Relaxed structures from a DFT study of AlH3 adsorbed on Ni(111)

They can include metastable forms and reference structures, such as a clean host or a free molecule. Learned potentials proposed many of the starting structures, and made any amorphous part.

A slab (AlH3Ni64, net moment 39.1 μB), relaxed in rev-vdW-DF2 with the first 32 atoms held:
68
Lattice="9.8909 0 0 -4.9455 8.5658 0 0 0 20" pbc="T T F"
Ni 0 0 6
Ni 2.473 0 6
Ni 4.946 0 6
Ni 7.418 0 6
Ni -1.236 2.141 6
Ni 1.236 2.141 6
Ni 3.709 2.141 6
Ni 6.182 2.141 6
Ni -2.473 4.283 6
Ni 0 4.283 6
Ni 2.473 4.283 6
Ni 4.946 4.283 6
Ni -3.709 6.424 6
Ni -1.236 6.424 6
Ni 1.236 6.424 6
Ni 3.709 6.424 6
Ni 0 1.428 8.019
Ni 2.473 1.428 8.019
Ni 4.946 1.428 8.019
Ni 7.418 1.428 8.019
Ni -1.236 3.569 8.019
Ni 1.236 3.569 8.019
Ni 3.709 3.569 8.019
Ni 6.182 3.569 8.019
Ni -2.473 5.71 8.019
Ni 0 5.71 8.019
Ni 2.473 5.71 8.019
Ni 4.946 5.71 8.019
Ni -3.709 7.852 8.019
Ni -1.236 7.852 8.019
Ni 1.236 7.852 8.019
Ni 3.709 7.852 8.019
Ni 1.243 0.714 10.024
Ni 3.715 0.71 10.029
Ni 6.189 0.707 10.03
Ni 8.662 0.71 10.029
Ni 0.009 2.859 10.032
Ni 2.478 2.859 10.031
Ni 4.95 2.852 10.03
Ni 7.428 2.852 10.03
Ni -1.222 4.992 10.033
Ni 3.709 4.99 10.031
Ni 6.188 4.993 10.029
Ni -2.463 7.133 10.024
Ni 0.011 7.128 10.033
Ni 2.474 7.128 10.032
Ni 4.949 7.132 10.024
Ni 1.243 4.993 10.093
Ni 4.94 0.019 12.027
Ni 7.441 0.018 12.027
Ni 1.246 2.114 12.012
Ni 3.734 2.112 12.029
Ni 6.192 2.136 12.026
Ni 8.651 2.113 12.027
Ni 4.983 4.276 12.029
Ni 7.399 4.278 12.027
Ni -3.701 6.425 12.024
Ni -1.249 6.432 12.011
Ni 3.738 6.429 12.012
Ni -4.932 8.558 12.023
Ni -2.469 8.558 12.024
Ni -0.078 4.229 12.099
Ni 2.571 4.226 12.095
Ni 1.244 6.519 12.1
H -0.277 4.106 13.686
H 2.78 4.105 13.681
H 1.25 6.752 13.687
Al 1.252 4.988 13.841

A slab (AlH3Ni64, net moment 39 μB), relaxed in rev-vdW-DF2 with the first 32 atoms held:
68
Lattice="9.8909 0 0 -4.9455 8.5658 0 0 0 20" pbc="T T F"
Ni 0 0 6
Ni 2.473 0 6
Ni 4.946 0 6
Ni 7.418 0 6
Ni -1.236 2.141 6
Ni 1.236 2.141 6
Ni 3.709 2.141 6
Ni 6.182 2.141 6
Ni -2.473 4.283 6
Ni 0 4.283 6
Ni 2.473 4.283 6
Ni 4.946 4.283 6
Ni -3.709 6.424 6
Ni -1.236 6.424 6
Ni 1.236 6.424 6
Ni 3.709 6.424 6
Ni 0 1.428 8.019
Ni 2.473 1.428 8.019
Ni 4.946 1.428 8.019
Ni 7.418 1.428 8.019
Ni -1.236 3.569 8.019
Ni 1.236 3.569 8.019
Ni 3.709 3.569 8.019
Ni 6.182 3.569 8.019
Ni -2.473 5.71 8.019
Ni 0 5.71 8.019
Ni 2.473 5.71 8.019
Ni 4.946 5.71 8.019
Ni -3.709 7.852 8.019
Ni -1.236 7.852 8.019
Ni 1.236 7.852 8.019
Ni 3.709 7.852 8.019
Ni 1.241 0.715 10.025
Ni 3.713 0.711 10.03
Ni 6.187 0.708 10.03
Ni 8.659 0.711 10.03
Ni 0.007 2.86 10.033
Ni 2.476 2.859 10.031
Ni 4.948 2.853 10.03
Ni 7.425 2.853 10.03
Ni -1.224 4.993 10.032
Ni 3.707 4.992 10.031
Ni 6.186 4.994 10.03
Ni -2.466 7.134 10.024
Ni 0.009 7.13 10.033
Ni 2.472 7.129 10.032
Ni 4.947 7.133 10.025
Ni 1.241 4.994 10.092
Ni 4.937 0.02 12.027
Ni 7.438 0.02 12.029
Ni 1.242 2.116 12.012
Ni 3.73 2.114 12.03
Ni 6.189 2.138 12.027
Ni 8.648 2.115 12.028
Ni 4.98 4.279 12.029
Ni 7.397 4.279 12.028
Ni -3.704 6.427 12.025
Ni -1.252 6.434 12.012
Ni 3.734 6.431 12.013
Ni -4.935 8.56 12.024
Ni -2.473 8.56 12.025
Ni -0.081 4.232 12.099
Ni 2.568 4.227 12.094
Ni 1.241 6.52 12.098
H -0.287 4.121 13.682
H 2.777 4.094 13.676
H 1.255 6.755 13.682
Al 1.253 4.989 13.84

A slab (AlH3Ni64, net moment 39 μB), relaxed in rev-vdW-DF2 with the first 32 atoms held:
68
Lattice="9.8909 0 0 -4.9455 8.5658 0 0 0 20" pbc="T T F"
Ni 0 0 6
Ni 2.473 0 6
Ni 4.946 0 6
Ni 7.418 0 6
Ni -1.236 2.141 6
Ni 1.236 2.141 6
Ni 3.709 2.141 6
Ni 6.182 2.141 6
Ni -2.473 4.283 6
Ni 0 4.283 6
Ni 2.473 4.283 6
Ni 4.946 4.283 6
Ni -3.709 6.424 6
Ni -1.236 6.424 6
Ni 1.236 6.424 6
Ni 3.709 6.424 6
Ni 0 1.428 8.019
Ni 2.473 1.428 8.019
Ni 4.946 1.428 8.019
Ni 7.418 1.428 8.019
Ni -1.236 3.569 8.019
Ni 1.236 3.569 8.019
Ni 3.709 3.569 8.019
Ni 6.182 3.569 8.019
Ni -2.473 5.71 8.019
Ni 0 5.71 8.019
Ni 2.473 5.71 8.019
Ni 4.946 5.71 8.019
Ni -3.709 7.852 8.019
Ni -1.236 7.852 8.019
Ni 1.236 7.852 8.019
Ni 3.709 7.852 8.019
Ni 1.242 0.71 10.026
Ni 3.716 0.71 10.022
Ni 8.66 0.709 10.022
Ni 4.954 2.846 10.03
Ni 7.423 2.846 10.03
Ni 0.007 2.852 10.027
Ni 2.479 2.852 10.026
Ni -1.226 4.997 10.03
Ni 1.243 4.995 10.022
Ni 3.712 4.997 10.03
Ni 6.189 4.993 10.027
Ni -2.461 7.136 10.03
Ni 4.947 7.135 10.03
Ni 6.188 0.697 10.06
Ni 0.017 7.141 10.06
Ni 2.469 7.14 10.061
Ni 1.245 2.137 12.024
Ni -1.214 2.154 12.024
Ni 3.703 2.155 12.024
Ni 6.19 2.169 12.025
Ni -2.467 4.279 12.026
Ni 0 4.257 12.024
Ni 2.492 4.256 12.024
Ni 4.959 4.28 12.025
Ni -3.7 6.414 12.025
Ni -1.256 6.404 12.025
Ni 3.748 6.402 12.027
Ni -4.913 8.563 12.025
Ni -2.487 8.565 12.024
Ni 4.876 0.04 12.093
Ni 7.505 0.039 12.095
Ni 1.246 6.33 12.094
H 4.66 0.162 13.674
H 7.724 0.161 13.675
H 1.248 6.078 13.674
Al 1.246 7.846 13.855
